Relaxed surfaces of FePd3 (Pm-3m)

Miller indices refer to the conventional cell with roughly a = 3.9 Å. A slab's termination, or an adsorbate's site, needn't be the most stable one. Unless it was free, the lattice is the bulk crystal's, which may come from another functional.

A (111) slab (5 Fe and 15 Pd atoms, net moment 21.9 μB), relaxed in r2SCAN:
20
Lattice="5.4597 0 0 2.7298 4.7282 0 0 0 23.1956" pbc="T T F"
Pd 1.382 0.798 7.132
Pd 4.078 0.798 7.132
Pd 2.73 3.133 7.132
Fe 5.46 3.152 7.295
Fe 2.73 1.576 9.281
Pd 5.46 1.569 9.376
Pd 4.089 3.944 9.376
Pd 6.831 3.944 9.376
Fe 0 0 11.598
Pd 2.73 0 11.598
Pd 1.365 2.364 11.598
Pd 4.095 2.364 11.598
Pd 1.359 0.785 13.82
Pd 4.101 0.785 13.82
Pd 2.73 3.159 13.82
Fe 5.46 3.152 13.914
Fe 2.73 1.576 15.901
Pd 5.46 1.595 16.064
Pd 4.111 3.931 16.064
Pd 6.808 3.931 16.064

A (100) slab (3 Fe and 9 Pd atoms, net moment 13.3 μB), relaxed in r2SCAN with the first 4 atoms held:
12
Lattice="3.8606 0 0 0 3.8606 0 0 0 23.9315" pbc="T T F"
Fe 0 0 11.001
Pd 1.93 1.93 11.001
Pd 1.93 0 12.931
Pd 0 1.93 12.931
Pd 1.93 1.93 7.092
Fe 0 0 7.283
Pd 1.93 0 9.044
Pd 0 1.93 9.044
Fe 0 0 14.937
Pd 1.93 1.93 14.857
Pd 1.93 0 16.738
Pd 0 1.93 16.738

A (221) slab (16 Fe and 48 Pd atoms, net moment 71.5 μB), relaxed in r2SCAN:
64
Lattice="5.4597 0 0 0 16.3791 0 0 0 24.5749" pbc="T T F"
Pd 0 15.401 7.23
Fe 2.73 15.343 7.385
Pd 1.346 13.14 7.78
Pd 4.114 13.14 7.78
Pd 1.408 5.004 7.888
Pd 4.051 5.004 7.888
Pd 2.73 10.869 8.423
Pd 0 2.733 8.468
Fe 2.73 2.811 8.584
Fe 0 10.918 8.583
Pd 1.382 0.514 8.974
Pd 4.077 0.514 8.974
Pd 1.382 8.627 9.035
Pd 4.078 8.627 9.035
Fe 0 14.529 9.631
Fe 2.73 6.38 9.715
Pd 2.73 14.557 9.724
Pd 0 6.388 9.752
Pd 1.356 4.109 10.406
Pd 4.104 4.109 10.406
Pd 1.374 12.271 10.364
Pd 4.086 12.271 10.364
Fe 2.73 9.967 10.889
Fe 0 1.82 10.975
Pd 2.73 1.812 11
Pd 0 9.984 10.995
Pd 1.361 15.933 11.619
Pd 4.099 15.933 11.619
Pd 1.369 7.745 11.653
Pd 4.09 7.745 11.653
Fe 0 5.49 12.274
Pd 2.73 5.462 12.322
Pd 0 13.647 12.253
Fe 2.73 13.619 12.301
Pd 1.361 11.364 12.922
Pd 4.099 11.364 12.922
Pd 1.369 3.176 12.956
Pd 4.09 3.176 12.956
Pd 0 0.918 13.575
Fe 2.73 0.91 13.6
Pd 2.73 9.124 13.579
Fe 0 9.142 13.686
Pd 1.356 6.838 14.211
Pd 4.104 6.838 14.211
Pd 1.374 14.999 14.169
Pd 4.086 14.999 14.169
Pd 2.73 12.721 14.823
Pd 0 4.552 14.851
Fe 2.73 4.579 14.944
Fe 0 12.729 14.86
Pd 1.348 10.482 15.54
Pd 4.111 10.482 15.54
Pd 1.348 2.216 15.601
Pd 4.112 2.216 15.601
Fe 2.73 8.191 15.992
Fe 0 16.297 15.99
Pd 2.73 16.376 16.107
Pd 0 8.24 16.151
Pd 1.322 14.105 16.687
Pd 4.138 14.105 16.687
Pd 1.384 5.969 16.795
Pd 4.075 5.969 16.795
Fe 0 3.766 17.19
Pd 2.73 3.707 17.345

A (110) slab (4 Fe and 12 Pd atoms, net moment 18.2 μB), relaxed in r2SCAN with the first 8 atoms held:
16
Lattice="3.8606 0 0 0 5.4597 0 0 0 23.8344" pbc="T T F"
Pd 1.93 1.365 9.87
Pd 1.93 4.095 9.87
Fe 0 0 11.235
Pd 0 2.73 11.235
Pd 1.93 1.365 12.6
Pd 1.93 4.095 12.6
Pd 0 0 13.965
Fe 0 2.73 13.965
Pd 1.93 1.406 7.204
Pd 1.93 4.054 7.204
Fe 0 2.73 8.441
Pd 0 0 8.527
Pd 1.93 1.353 15.41
Pd 1.93 4.107 15.41
Fe 0 0 16.456
Pd 0 2.73 16.609
